Relaxed structures: PtGa with Al on 4 of 12 Ga sites

The cell and atoms relaxed within their starting symmetry. The learned potential PET-MAD chose the sites of any additives.

The crystal (Al4Ga8Pt12), relaxed in r2SCAN:
24
Lattice="6.9346 0.0001 0.0003 -3.4672 6.0069 0 0.0004 0.0002 8.4978" pbc="T T T"
Pt 3.482 4.027 0.581
Ga -0.016 6.003 0.788
Pt 5.898 0.599 1.684
Pt 1.719 1.777 1.681
Pt -0.705 3.615 1.71
Ga 4.104 2.38 2.574
Ga 1.733 4.262 2.572
Al -2.386 5.389 2.57
Pt 3.442 0.002 3.412
Ga 0.01 1.989 3.623
Pt -1.742 3.811 4.535
Pt 2.808 5.598 4.53
Pt 2.43 2.597 4.557
Al 1.729 0.245 5.402
Ga 4.556 1.366 5.407
Ga 0.648 4.376 5.405
Pt 0.013 1.98 6.24
Al 3.472 4.016 6.468
Pt 2.784 1.615 7.349
Pt -1.08 4.635 7.341
Pt 1.76 5.787 7.369
Al 0.656 0.377 8.224
Ga 5.211 2.263 8.227
Ga 1.089 3.376 8.226
